Relaxed point defects in K2Pd6Sb (C2/m)

Each is one defect in a periodic cell, named by the atoms that it adds and removes. Nearby atoms may have rearranged, and its site needn't be the most stable one. Unless it was free, the lattice is the bulk crystal's, which may come from another functional.

One interstitial H atom (HK2Pd6Sb), relaxed in r2SCAN with the lattice free:
10
Lattice="5.0533 2.9229 -0.027 5.0533 -2.9229 -0.027 -8.4095 0 -6.2211" pbc="T T T"
Sb 1.532 -0.005 -6.187
K -5.183 -0.005 -5.158
H -1.821 -0.005 -4.577
Pd -2.663 -1.507 -4.066
Pd -0.089 -0.005 -4.09
Pd -2.663 1.497 -4.066
Pd 4.036 -1.435 -1.938
Pd 1.554 -0.005 -1.879
Pd 4.036 1.425 -1.938
K 6.579 -0.005 -0.969
